Relaxed structures from a DFT study of Ta on Mo's site beside a vacancy of Se in free-standing monolayer 2H-MoSe2

They can include metastable forms and reference structures, such as a clean host or a free molecule. Learned potentials proposed many of the starting structures, and made any amorphous part.

A slab (Mo35Se71Ta, charge +1, net moment 4 μB), relaxed in r2SCAN+rVV10:
107
Lattice="19.822 0 0 -9.911 17.1663 0 0 0 19" pbc="T T F"
Se 3.383 1.898 7.773
Se 16.435 1.89 7.769
Se -1.664 4.833 7.798
Se 1.664 4.806 7.819
Se -8.227 16.167 7.784
Se 8.235 16.182 7.809
Se 6.632 1.911 7.885
Se 9.909 1.907 7.895
Se 13.185 1.91 7.88
Se -0.004 1.953 7.86
Se 4.974 4.777 7.878
Se 8.266 4.774 7.9
Se 11.552 4.775 7.9
Se 14.846 4.78 7.873
Se -3.317 7.647 7.883
Se 3.317 7.639 7.886
Se 6.614 7.636 7.907
Se 9.91 7.634 7.908
Se 13.206 7.639 7.903
Se 0.003 7.657 7.868
Se -4.957 10.492 7.899
Se -1.653 10.495 7.897
Se 1.657 10.494 7.899
Se 4.959 10.489 7.9
Se 8.259 10.487 7.909
Se 11.562 10.488 7.909
Se -6.605 13.336 7.893
Se -3.297 13.345 7.895
Se 0.002 13.347 7.895
Se 3.3 13.342 7.896
Se 6.61 13.337 7.894
Se 9.914 13.338 7.889
Se -4.932 16.201 7.873
Se -1.642 16.206 7.89
Se 1.643 16.207 7.891
Se 4.928 16.195 7.867
Mo 1.782 2.832 9.402
Mo 18.031 2.883 9.381
Ta -9.863 17.136 9.425
Mo 3.305 0.029 9.491
Mo 6.615 0 9.538
Mo 13.212 0.002 9.538
Mo 16.5 0.017 9.491
Mo 4.95 2.853 9.523
Mo 14.87 2.853 9.515
Mo -3.301 5.718 9.515
Mo -0.002 5.734 9.499
Mo 3.302 5.715 9.522
Mo -1.651 8.576 9.543
Mo 1.653 8.575 9.546
Mo -8.263 14.309 9.536
Mo -4.955 14.304 9.543
Mo 4.957 14.305 9.545
Mo 8.268 14.312 9.536
Mo 9.91 -0.001 9.554
Mo 8.266 2.864 9.555
Mo 11.556 2.862 9.554
Mo 6.609 5.72 9.556
Mo 9.909 5.727 9.565
Mo 13.212 5.723 9.551
Mo -4.956 8.587 9.558
Mo 4.954 8.586 9.561
Mo 8.263 8.584 9.57
Mo 11.559 8.584 9.568
Mo -6.603 11.442 9.562
Mo -3.305 11.442 9.559
Mo 0.001 11.443 9.557
Mo 3.31 11.44 9.56
Mo 6.603 11.442 9.563
Mo 9.911 11.448 9.564
Mo -1.648 14.302 9.554
Mo 1.651 14.302 9.555
Se -1.627 4.699 11.132
Se 1.623 4.685 11.128
Se 3.265 1.896 11.179
Se 6.596 1.908 11.196
Se 9.911 1.904 11.216
Se 13.227 1.911 11.194
Se 16.564 1.902 11.161
Se 4.943 4.755 11.19
Se 8.256 4.767 11.22
Se 11.566 4.768 11.217
Se 14.88 4.757 11.183
Se -3.298 7.608 11.198
Se 0.001 7.609 11.193
Se 3.296 7.605 11.203
Se 6.603 7.626 11.22
Se 9.911 7.63 11.231
Se 13.218 7.626 11.218
Se -4.952 10.49 11.223
Se -1.651 10.48 11.211
Se 1.653 10.48 11.212
Se 4.954 10.489 11.226
Se 8.258 10.496 11.225
Se 11.564 10.496 11.224
Se 0.001 13.349 11.216
Se -6.613 13.366 11.204
Se -3.307 13.356 11.211
Se 3.309 13.354 11.212
Se 6.619 13.369 11.205
Se 9.915 13.371 11.205
Se -4.972 16.229 11.176
Se -1.656 16.213 11.209
Se 1.658 16.215 11.208
Se 4.968 16.225 11.183
Se -8.26 16.27 11.186
Se 8.277 16.281 11.158

A slab (Mo35Se71Ta, charge +1), relaxed in HSE06:
107
Lattice="19.6876 0 0 -9.8438 17.05 0 0 0 19" pbc="T T F"
Se 0 1.924 7.705
Se 3.285 1.924 7.899
Se 16.403 1.924 7.899
Se -1.659 4.726 7.878
Se 1.659 4.726 7.878
Se 0 7.589 7.926
Se -6.542 13.242 7.948
Se 6.542 13.242 7.948
Se -8.198 16.084 7.94
Se 8.198 16.084 7.94
Se 6.566 1.904 7.967
Se 9.844 1.905 7.983
Se 13.122 1.904 7.967
Se 4.934 4.744 7.955
Se 8.208 4.739 7.982
Se 11.479 4.739 7.982
Se 14.753 4.744 7.955
Se -3.29 7.577 7.95
Se 3.29 7.577 7.95
Se 6.566 7.575 7.977
Se 9.844 7.578 7.994
Se 13.121 7.575 7.977
Se -4.927 10.416 7.981
Se -1.642 10.424 7.954
Se 1.641 10.424 7.954
Se 4.926 10.416 7.981
Se 8.21 10.418 7.986
Se 11.478 10.418 7.986
Se -3.279 13.265 7.968
Se 0 13.269 7.967
Se 3.279 13.265 7.968
Se 9.844 13.281 7.99
Se -4.907 16.114 7.951
Se -1.632 16.11 7.964
Se 1.632 16.11 7.964
Se 4.907 16.113 7.951
Ta 0 0.207 9.546
Mo -1.553 2.806 9.469
Mo 1.553 2.807 9.469
Mo 0 5.65 9.531
Mo 3.275 0.041 9.565
Mo 6.57 0.004 9.613
Mo 9.844 0.003 9.625
Mo 13.118 0.004 9.613
Mo 16.412 0.041 9.565
Mo 8.194 2.846 9.631
Mo 11.493 2.846 9.631
Mo 4.899 2.853 9.597
Mo 14.788 2.853 9.597
Mo -3.27 5.666 9.584
Mo 3.27 5.666 9.584
Mo 6.561 5.682 9.627
Mo 9.844 5.682 9.64
Mo 13.127 5.682 9.627
Mo -1.641 8.517 9.593
Mo 1.64 8.517 9.593
Mo 4.918 8.513 9.622
Mo 8.194 8.527 9.639
Mo 11.493 8.527 9.639
Mo 14.769 8.513 9.622
Mo -3.273 11.366 9.617
Mo 0 11.364 9.609
Mo 3.273 11.366 9.617
Mo 6.573 11.377 9.63
Mo 9.844 11.381 9.64
Mo 13.114 11.377 9.63
Mo -8.137 14.181 9.621
Mo -4.934 14.215 9.612
Mo -1.643 14.219 9.617
Mo 1.642 14.219 9.617
Mo 4.934 14.215 9.612
Mo 8.137 14.18 9.621
Se 3.157 1.922 11.197
Se 16.53 1.922 11.197
Se -1.575 4.641 11.184
Se 1.574 4.641 11.184
Se 0 7.529 11.217
Se -4.943 16.136 11.241
Se 4.943 16.136 11.241
Se -8.218 16.165 11.217
Se 8.218 16.165 11.217
Se 6.53 1.899 11.266
Se 9.844 1.898 11.279
Se 13.157 1.899 11.266
Se 4.893 4.732 11.259
Se 8.195 4.734 11.287
Se 11.492 4.734 11.287
Se 14.794 4.732 11.259
Se -3.258 7.548 11.252
Se 3.257 7.548 11.252
Se 6.548 7.57 11.285
Se 9.844 7.578 11.288
Se 13.139 7.57 11.285
Se -4.913 10.414 11.268
Se -1.633 10.403 11.259
Se 1.632 10.403 11.259
Se 4.913 10.414 11.268
Se 8.202 10.423 11.289
Se 11.485 10.423 11.289
Se -6.534 13.264 11.295
Se -3.283 13.268 11.263
Se 0 13.261 11.262
Se 3.283 13.268 11.263
Se 6.534 13.263 11.295
Se 9.844 13.299 11.261
Se -1.644 16.108 11.274
Se 1.643 16.108 11.274

A slab (Mo35Se71Ta, net moment 1 μB), relaxed in HSE06:
107
Lattice="19.6876 0 0 -9.8438 17.05 0 0 0 19" pbc="T T F"
Se 0 1.934 7.713
Se 3.28 1.923 7.897
Se 16.407 1.924 7.897
Se -1.66 4.727 7.88
Se 1.659 4.726 7.88
Se 0 7.587 7.929
Se -8.198 16.085 7.918
Se -4.91 16.109 7.947
Se 4.91 16.109 7.947
Se 8.199 16.086 7.918
Se 6.564 1.904 7.966
Se 9.844 1.902 7.981
Se 13.123 1.904 7.966
Se 4.931 4.743 7.956
Se 8.206 4.739 7.983
Se 11.481 4.739 7.983
Se 14.756 4.743 7.956
Se -3.288 7.576 7.954
Se 3.287 7.576 7.954
Se 6.566 7.577 7.979
Se 9.844 7.577 7.992
Se 13.121 7.577 7.98
Se -4.924 10.415 7.978
Se -1.643 10.424 7.959
Se 1.643 10.424 7.959
Se 4.924 10.415 7.978
Se 8.204 10.415 7.984
Se 11.483 10.415 7.983
Se -6.546 13.244 7.951
Se 6.546 13.245 7.951
Se -3.279 13.264 7.968
Se 0 13.266 7.967
Se 3.279 13.264 7.968
Se 9.844 13.263 7.986
Se -1.635 16.109 7.966
Se 1.635 16.109 7.966
Ta 0.001 0.177 9.523
Mo -1.554 2.812 9.471
Mo 1.554 2.811 9.472
Mo 0 5.649 9.533
Mo 3.274 0.039 9.559
Mo 6.561 0.004 9.61
Mo 9.844 0.003 9.623
Mo 13.127 0.005 9.61
Mo 16.413 0.04 9.559
Mo 8.196 2.844 9.629
Mo 11.492 2.844 9.629
Mo 4.896 2.85 9.594
Mo 14.791 2.851 9.594
Mo -3.269 5.666 9.586
Mo 3.269 5.666 9.586
Mo 6.557 5.682 9.626
Mo 9.844 5.682 9.638
Mo 13.13 5.682 9.626
Mo -4.916 8.515 9.622
Mo -1.639 8.516 9.596
Mo 1.639 8.516 9.596
Mo 4.916 8.515 9.622
Mo 8.198 8.526 9.637
Mo 11.489 8.526 9.637
Mo -6.564 11.372 9.628
Mo -3.278 11.367 9.618
Mo 0 11.365 9.611
Mo 3.278 11.367 9.618
Mo 6.564 11.372 9.628
Mo 9.844 11.365 9.633
Mo -8.154 14.191 9.61
Mo -4.931 14.215 9.609
Mo -1.64 14.215 9.616
Mo 1.641 14.215 9.617
Mo 4.931 14.215 9.61
Mo 8.154 14.192 9.61
Se 3.156 1.914 11.193
Se 16.532 1.915 11.193
Se -1.577 4.643 11.186
Se 1.577 4.642 11.185
Se 0 7.527 11.219
Se 9.844 13.287 11.25
Se -4.951 16.134 11.238
Se 4.951 16.134 11.238
Se -8.223 16.172 11.216
Se 8.224 16.172 11.215
Se 6.527 1.898 11.261
Se 9.844 1.896 11.276
Se 13.16 1.898 11.261
Se 4.893 4.728 11.257
Se 8.194 4.733 11.283
Se 11.494 4.733 11.283
Se 14.794 4.729 11.257
Se -3.258 7.548 11.253
Se 3.257 7.548 11.253
Se 6.55 7.572 11.281
Se 9.844 7.577 11.287
Se 13.138 7.572 11.281
Se -4.913 10.414 11.27
Se -1.635 10.405 11.258
Se 1.635 10.405 11.258
Se 4.913 10.414 11.27
Se 8.199 10.423 11.285
Se 11.488 10.423 11.285
Se -6.546 13.269 11.283
Se -3.284 13.27 11.262
Se 0 13.26 11.263
Se 3.284 13.27 11.262
Se 6.546 13.27 11.283
Se -1.648 16.109 11.268
Se 1.648 16.109 11.268

A slab (Mo35Se71Ta, charge -1), relaxed in r2SCAN+rVV10:
107
Lattice="19.822 0 0 -9.911 17.1663 0 0 0 19" pbc="T T F"
Se -0.003 1.939 7.716
Se 3.294 1.93 7.884
Se 6.605 1.914 7.946
Se 16.526 1.93 7.888
Se -1.665 4.756 7.876
Se 1.665 4.757 7.874
Se 4.958 4.774 7.941
Se 14.863 4.772 7.946
Se -3.307 7.626 7.945
Se 0 7.636 7.922
Se 3.306 7.627 7.943
Se -1.654 10.492 7.949
Se 1.653 10.493 7.948
Se -6.609 13.344 7.945
Se 6.607 13.345 7.946
Se 9.911 13.346 7.948
Se -8.257 16.194 7.864
Se -4.948 16.212 7.926
Se 4.949 16.213 7.93
Se 8.256 16.194 7.866
Se 9.912 1.911 7.964
Se 13.218 1.914 7.95
Se 8.26 4.77 7.967
Se 11.563 4.77 7.969
Se 6.608 7.631 7.965
Se 9.911 7.63 7.974
Se 13.214 7.63 7.967
Se -4.956 10.487 7.96
Se 4.955 10.488 7.96
Se 8.258 10.489 7.967
Se 11.563 10.488 7.967
Se -3.303 13.35 7.95
Se 0 13.352 7.952
Se 3.304 13.351 7.952
Se -1.649 16.214 7.95
Se 1.65 16.215 7.952
Mo 3.287 0.028 9.54
Mo 16.535 0.028 9.545
Ta 0 0.108 9.474
Mo -1.559 2.829 9.474
Mo 1.557 2.83 9.47
Mo 0.001 5.689 9.536
Mo 6.6 0.003 9.596
Mo 9.911 0 9.612
Mo 13.222 0.002 9.6
Mo 4.929 2.866 9.582
Mo 8.25 2.859 9.617
Mo 11.571 2.859 9.619
Mo 14.893 2.865 9.587
Mo -3.287 5.704 9.586
Mo 3.288 5.704 9.582
Mo 6.598 5.72 9.616
Mo 9.911 5.721 9.628
Mo 13.223 5.72 9.619
Mo -4.947 8.577 9.617
Mo -1.649 8.573 9.595
Mo 1.649 8.574 9.594
Mo 4.946 8.577 9.615
Mo 8.256 8.584 9.627
Mo 11.566 8.584 9.627
Mo -6.604 11.448 9.616
Mo -3.302 11.443 9.61
Mo 0 11.442 9.606
Mo 3.301 11.444 9.611
Mo 6.603 11.449 9.617
Mo 9.911 11.449 9.618
Mo -8.262 14.312 9.586
Mo -4.961 14.312 9.597
Mo -1.653 14.306 9.607
Mo 1.653 14.307 9.608
Mo 4.962 14.312 9.599
Mo 8.262 14.311 9.588
Se 3.177 1.916 11.186
Se 16.645 1.916 11.191
Se -1.586 4.671 11.195
Se 1.588 4.67 11.193
Se 0 7.582 11.226
Se -4.993 16.239 11.23
Se 4.994 16.239 11.234
Se -8.296 16.295 11.208
Se 8.298 16.294 11.21
Se 6.569 1.906 11.255
Se 9.91 1.905 11.271
Se 13.251 1.906 11.259
Se 4.925 4.755 11.254
Se 8.248 4.763 11.277
Se 11.572 4.763 11.279
Se 14.896 4.756 11.257
Se -3.282 7.601 11.257
Se 3.281 7.6 11.255
Se 6.595 7.625 11.276
Se 9.91 7.63 11.284
Se 13.226 7.626 11.278
Se -4.949 10.49 11.271
Se -1.648 10.478 11.259
Se 1.648 10.478 11.259
Se 4.949 10.489 11.271
Se 8.256 10.5 11.277
Se 11.565 10.501 11.277
Se -6.618 13.376 11.258
Se -3.312 13.36 11.26
Se -0.001 13.351 11.263
Se 3.311 13.359 11.261
Se 6.618 13.375 11.26
Se 9.912 13.379 11.254
Se -1.664 16.216 11.261
Se 1.662 16.216 11.263

A slab (Mo35Se71Ta, charge -1), relaxed in HSE06:
107
Lattice="19.6876 0 0 -9.8438 17.05 0 0 0 19" pbc="T T F"
Se 0 1.931 7.72
Se 3.274 1.92 7.891
Se 16.413 1.92 7.891
Se -1.657 4.726 7.878
Se 1.657 4.726 7.878
Se 0 7.588 7.927
Se -8.195 16.079 7.867
Se -4.913 16.103 7.934
Se 4.912 16.103 7.934
Se 8.195 16.079 7.867
Se 6.562 1.903 7.956
Se 9.844 1.901 7.973
Se 13.126 1.903 7.956
Se 4.928 4.743 7.951
Se 8.204 4.739 7.978
Se 11.483 4.739 7.978
Se 14.76 4.743 7.951
Se -3.286 7.576 7.951
Se 3.286 7.576 7.951
Se 6.564 7.579 7.976
Se 9.844 7.578 7.984
Se 13.123 7.579 7.976
Se -4.922 10.416 7.969
Se -1.643 10.423 7.956
Se 1.642 10.423 7.956
Se 4.922 10.416 7.969
Se 8.202 10.416 7.976
Se 11.485 10.416 7.976
Se -6.561 13.251 7.953
Se -3.281 13.26 7.959
Se 0 13.263 7.96
Se 3.28 13.26 7.959
Se 6.561 13.252 7.953
Se 9.844 13.252 7.955
Se -1.637 16.106 7.959
Se 1.637 16.106 7.959
Mo 3.268 0.03 9.541
Mo 16.42 0.03 9.54
Ta 0 0.104 9.473
Mo -1.55 2.816 9.468
Mo 1.549 2.816 9.468
Mo 0 5.652 9.531
Mo 6.556 0.004 9.598
Mo 9.844 0.001 9.614
Mo 13.131 0.004 9.598
Mo 4.896 2.849 9.584
Mo 8.194 2.842 9.62
Mo 11.493 2.842 9.62
Mo 14.792 2.849 9.584
Mo -3.267 5.666 9.583
Mo 3.267 5.666 9.583
Mo 6.555 5.682 9.62
Mo 9.844 5.683 9.631
Mo 13.133 5.682 9.62
Mo -4.913 8.519 9.617
Mo -1.638 8.516 9.593
Mo 1.638 8.516 9.593
Mo 4.913 8.519 9.617
Mo 8.2 8.525 9.63
Mo 11.487 8.525 9.63
Mo -6.558 11.37 9.618
Mo -3.279 11.366 9.611
Mo 0 11.365 9.606
Mo 3.279 11.366 9.611
Mo 6.558 11.37 9.618
Mo 9.844 11.37 9.619
Mo -8.205 14.211 9.585
Mo -4.928 14.215 9.598
Mo -1.642 14.211 9.608
Mo 1.642 14.211 9.608
Mo 4.927 14.215 9.598
Mo 8.205 14.211 9.585
Se 3.154 1.904 11.177
Se 6.524 1.895 11.25
Se 13.164 1.895 11.25
Se 16.533 1.904 11.177
Se -1.575 4.641 11.185
Se 1.575 4.642 11.185
Se 4.891 4.724 11.249
Se 14.796 4.724 11.249
Se -3.258 7.548 11.248
Se 0 7.529 11.217
Se 3.258 7.549 11.248
Se 9.844 13.289 11.246
Se -4.96 16.131 11.224
Se 4.96 16.131 11.224
Se -8.233 16.178 11.204
Se 8.233 16.178 11.204
Se 9.844 1.893 11.266
Se 8.193 4.732 11.273
Se 11.495 4.732 11.273
Se 6.55 7.575 11.272
Se 9.844 7.579 11.28
Se 13.137 7.575 11.272
Se -4.915 10.419 11.265
Se -1.637 10.406 11.252
Se 1.637 10.407 11.252
Se 4.915 10.419 11.265
Se 8.2 10.43 11.272
Se 11.487 10.43 11.272
Se -6.573 13.285 11.251
Se -3.29 13.27 11.254
Se 0 13.261 11.256
Se 3.29 13.27 11.254
Se 6.572 13.285 11.251
Se -1.652 16.107 11.255
Se 1.652 16.107 11.255

A slab (Mo35Se71Ta, charge -2, net moment 1 μB), relaxed in r2SCAN+rVV10:
107
Lattice="19.822 0 0 -9.911 17.1663 0 0 0 19" pbc="T T F"
Se -0.001 1.964 7.712
Se 3.341 1.909 7.848
Se 16.481 1.91 7.849
Se 6.62 1.907 7.942
Se 13.202 1.907 7.943
Se -1.662 4.783 7.862
Se 1.661 4.783 7.862
Se 4.963 4.774 7.936
Se 14.858 4.774 7.937
Se -3.308 7.637 7.943
Se 0 7.644 7.922
Se 3.307 7.637 7.943
Se -8.267 16.205 7.882
Se -4.94 16.203 7.925
Se 4.941 16.203 7.926
Se 8.267 16.206 7.883
Se 9.911 1.907 7.963
Se 8.262 4.771 7.968
Se 11.559 4.771 7.968
Se 6.609 7.635 7.972
Se 9.911 7.635 7.982
Se 13.213 7.635 7.972
Se -4.957 10.493 7.969
Se -1.653 10.496 7.956
Se 1.653 10.496 7.956
Se 4.957 10.493 7.97
Se 8.259 10.496 7.979
Se 11.562 10.496 7.979
Se -3.301 13.347 7.957
Se 0 13.349 7.958
Se 3.301 13.348 7.957
Se -6.61 13.35 7.954
Se 6.609 13.35 7.955
Se 9.911 13.354 7.961
Se -1.645 16.208 7.952
Se 1.645 16.208 7.952
Mo 1.642 2.803 9.43
Mo 18.18 2.805 9.429
Mo 3.304 0.024 9.538
Mo 16.518 0.024 9.539
Ta 0.001 0.156 9.495
Mo -0.001 5.705 9.533
Mo 4.941 2.854 9.571
Mo 8.255 2.857 9.616
Mo 11.566 2.857 9.617
Mo 14.88 2.854 9.571
Mo -3.292 5.71 9.571
Mo 3.291 5.71 9.57
Mo 6.601 5.718 9.615
Mo 9.911 5.721 9.63
Mo 13.22 5.718 9.615
Mo -4.946 8.581 9.62
Mo -1.648 8.579 9.598
Mo 1.647 8.579 9.598
Mo 4.946 8.581 9.62
Mo 8.256 8.587 9.635
Mo 11.566 8.588 9.635
Mo -3.3 11.445 9.618
Mo 0 11.443 9.614
Mo 3.299 11.445 9.619
Mo -6.603 11.454 9.626
Mo 6.602 11.454 9.627
Mo 9.911 11.456 9.63
Mo -8.261 14.318 9.597
Mo -4.956 14.31 9.603
Mo -1.651 14.304 9.613
Mo 1.651 14.305 9.613
Mo 4.955 14.31 9.603
Mo 8.26 14.318 9.597
Mo -3.303 17.164 9.596
Mo 0 17.162 9.614
Mo 3.303 17.164 9.596
Se 3.199 1.904 11.191
Se 16.623 1.906 11.192
Se -1.601 4.65 11.163
Se 1.6 4.65 11.162
Se 4.922 4.749 11.241
Se 14.899 4.749 11.241
Se 0 7.581 11.23
Se -4.987 16.238 11.231
Se 4.987 16.238 11.232
Se -8.293 16.312 11.214
Se 8.293 16.312 11.214
Se 6.573 1.904 11.252
Se 9.911 1.903 11.271
Se 13.248 1.905 11.252
Se 8.248 4.761 11.277
Se 11.573 4.761 11.277
Se -3.28 7.596 11.255
Se 3.279 7.596 11.254
Se 6.593 7.622 11.278
Se 9.911 7.63 11.288
Se 13.228 7.622 11.279
Se -4.949 10.491 11.278
Se -1.648 10.477 11.267
Se 1.647 10.477 11.267
Se 4.948 10.49 11.278
Se 8.255 10.504 11.286
Se 11.566 10.504 11.286
Se -6.615 13.384 11.267
Se -3.309 13.36 11.268
Se 0 13.351 11.27
Se 3.309 13.36 11.268
Se 6.615 13.383 11.267
Se 9.911 13.39 11.264
Se -1.662 16.215 11.264
Se 1.661 16.215 11.265

A slab (Mo35Se71Ta, charge -2, net moment 1 μB), relaxed in HSE06:
107
Lattice="19.6876 0 0 -9.8438 17.05 0 0 0 19" pbc="T T F"
Se -0.002 1.954 7.723
Se 3.322 1.895 7.853
Se 6.577 1.894 7.947
Se 13.111 1.893 7.947
Se 16.365 1.896 7.852
Se 4.931 4.741 7.943
Se 14.757 4.742 7.942
Se -1.65 4.757 7.865
Se 1.651 4.757 7.865
Se -3.285 7.587 7.947
Se 0 7.595 7.927
Se 3.286 7.587 7.947
Se -8.205 16.091 7.884
Se -4.904 16.092 7.93
Se 4.905 16.091 7.931
Se 8.204 16.088 7.883
Se 9.844 1.894 7.968
Se 8.207 4.738 7.972
Se 11.481 4.738 7.972
Se 6.565 7.582 7.975
Se 9.844 7.582 7.985
Se 13.123 7.583 7.975
Se -4.923 10.421 7.973
Se -1.642 10.425 7.96
Se 1.642 10.425 7.96
Se 4.923 10.421 7.973
Se 8.204 10.422 7.982
Se 11.485 10.422 7.982
Se -6.564 13.257 7.959
Se -3.278 13.256 7.961
Se 0 13.259 7.963
Se 3.278 13.256 7.961
Se 6.563 13.256 7.959
Se 9.844 13.261 7.966
Se -1.634 16.098 7.957
Se 1.633 16.098 7.957
Mo 1.639 2.792 9.427
Mo 18.048 2.793 9.428
Mo 3.285 0.021 9.538
Mo 16.402 0.022 9.538
Ta -0.003 0.143 9.495
Mo 0 5.672 9.532
Mo 4.91 2.833 9.57
Mo 8.2 2.838 9.614
Mo 11.488 2.838 9.614
Mo 14.777 2.834 9.569
Mo -3.271 5.675 9.568
Mo 3.271 5.674 9.568
Mo 6.559 5.679 9.612
Mo 9.844 5.682 9.627
Mo 13.129 5.68 9.612
Mo -4.913 8.522 9.617
Mo -1.637 8.522 9.595
Mo 1.638 8.522 9.595
Mo 4.914 8.522 9.617
Mo 8.2 8.527 9.631
Mo 11.488 8.528 9.631
Mo -6.559 11.374 9.623
Mo -3.278 11.367 9.615
Mo 0 11.366 9.611
Mo 3.278 11.367 9.616
Mo 6.558 11.374 9.623
Mo 9.844 11.374 9.626
Mo -8.203 14.218 9.594
Mo -4.921 14.211 9.6
Mo -1.64 14.207 9.61
Mo 1.639 14.207 9.61
Mo 4.921 14.211 9.6
Mo 8.202 14.216 9.594
Mo -3.279 17.047 9.594
Mo 0 17.046 9.611
Mo 3.279 17.047 9.594
Se 3.179 1.891 11.182
Se 6.53 1.891 11.243
Se 13.157 1.892 11.243
Se 16.506 1.893 11.184
Se -1.591 4.625 11.154
Se 1.592 4.624 11.153
Se 4.889 4.717 11.231
Se 14.798 4.718 11.231
Se -3.259 7.546 11.244
Se 0 7.533 11.221
Se 3.259 7.545 11.244
Se -4.951 16.126 11.223
Se 4.95 16.126 11.223
Se -8.23 16.192 11.208
Se 8.226 16.19 11.21
Se 9.844 1.89 11.262
Se 8.193 4.729 11.267
Se 11.495 4.729 11.267
Se 6.55 7.57 11.268
Se 9.844 7.577 11.277
Se 13.139 7.57 11.268
Se -4.915 10.419 11.267
Se -1.637 10.407 11.257
Se 1.637 10.406 11.257
Se 4.915 10.418 11.267
Se 8.2 10.431 11.275
Se 11.488 10.431 11.275
Se -6.57 13.29 11.256
Se -3.286 13.268 11.258
Se 0 13.26 11.26
Se 3.286 13.268 11.258
Se 6.569 13.289 11.257
Se 9.844 13.296 11.252
Se -1.649 16.105 11.255
Se 1.649 16.105 11.255

A slab (Mo35Se71Ta, charge +1, net moment 2 μB), relaxed in HSE06:
107
Lattice="19.6876 0 0 -9.8438 17.05 0 0 0 19" pbc="T T F"
Se 0 1.934 7.711
Se 3.278 1.924 7.899
Se 16.409 1.924 7.898
Se -1.659 4.727 7.884
Se 1.66 4.728 7.883
Se 0 7.586 7.93
Se -6.548 13.244 7.949
Se 6.547 13.244 7.949
Se -8.196 16.086 7.917
Se -4.911 16.107 7.945
Se 4.911 16.106 7.946
Se 8.196 16.084 7.916
Se 6.566 1.906 7.965
Se 9.843 1.902 7.982
Se 13.12 1.905 7.964
Se 4.931 4.74 7.957
Se 8.204 4.741 7.983
Se 11.484 4.741 7.983
Se 14.757 4.74 7.957
Se -3.285 7.577 7.953
Se 3.285 7.578 7.954
Se 6.567 7.578 7.979
Se 9.844 7.576 7.993
Se 13.12 7.578 7.978
Se -4.924 10.412 7.979
Se -1.644 10.425 7.959
Se 1.645 10.425 7.959
Se 4.924 10.412 7.978
Se 8.202 10.416 7.983
Se 11.485 10.416 7.983
Se -3.278 13.265 7.968
Se 0 13.263 7.967
Se 3.277 13.265 7.968
Se 9.844 13.261 7.985
Se -1.638 16.111 7.966
Se 1.637 16.11 7.966
Ta -0.002 0.176 9.518
Mo -1.551 2.81 9.476
Mo 1.551 2.812 9.474
Mo 0.001 5.648 9.537
Mo 3.278 0.041 9.56
Mo 6.558 0.006 9.611
Mo 9.843 0.001 9.625
Mo 13.131 0.007 9.611
Mo 16.41 0.04 9.56
Mo 4.897 2.846 9.596
Mo 8.197 2.847 9.631
Mo 11.491 2.847 9.631
Mo 14.789 2.845 9.595
Mo -3.271 5.67 9.59
Mo 3.271 5.67 9.59
Mo 6.555 5.685 9.629
Mo 9.843 5.678 9.64
Mo 13.133 5.685 9.628
Mo -1.637 8.518 9.598
Mo 1.637 8.519 9.598
Mo 4.917 8.511 9.624
Mo 8.198 8.528 9.639
Mo 11.49 8.527 9.639
Mo 14.771 8.51 9.624
Mo -6.563 11.374 9.629
Mo -3.279 11.367 9.619
Mo 0 11.361 9.613
Mo 3.279 11.368 9.619
Mo 6.562 11.374 9.629
Mo 9.844 11.362 9.634
Mo -8.155 14.19 9.612
Mo -4.932 14.213 9.61
Mo -1.638 14.217 9.618
Mo 1.638 14.217 9.618
Mo 4.932 14.213 9.61
Mo 8.155 14.19 9.61
Se 3.152 1.914 11.199
Se 16.535 1.913 11.199
Se -1.578 4.644 11.19
Se 1.579 4.644 11.189
Se 0 7.528 11.223
Se -4.951 16.131 11.243
Se 4.951 16.132 11.242
Se -8.225 16.173 11.214
Se 8.223 16.171 11.215
Se 6.529 1.899 11.265
Se 9.844 1.895 11.279
Se 13.158 1.898 11.265
Se 4.893 4.725 11.261
Se 8.192 4.735 11.287
Se 11.496 4.735 11.287
Se 14.795 4.724 11.26
Se -3.256 7.55 11.258
Se 3.256 7.551 11.258
Se 6.552 7.574 11.286
Se 9.844 7.576 11.289
Se 13.136 7.574 11.286
Se -4.913 10.412 11.272
Se -1.637 10.406 11.262
Se 1.638 10.407 11.262
Se 4.913 10.412 11.273
Se 8.198 10.425 11.288
Se 11.489 10.425 11.288
Se -6.547 13.27 11.286
Se -3.283 13.271 11.264
Se 0 13.258 11.266
Se 3.283 13.271 11.264
Se 6.548 13.27 11.286
Se 9.844 13.286 11.253
Se -1.651 16.11 11.271
Se 1.651 16.11 11.271
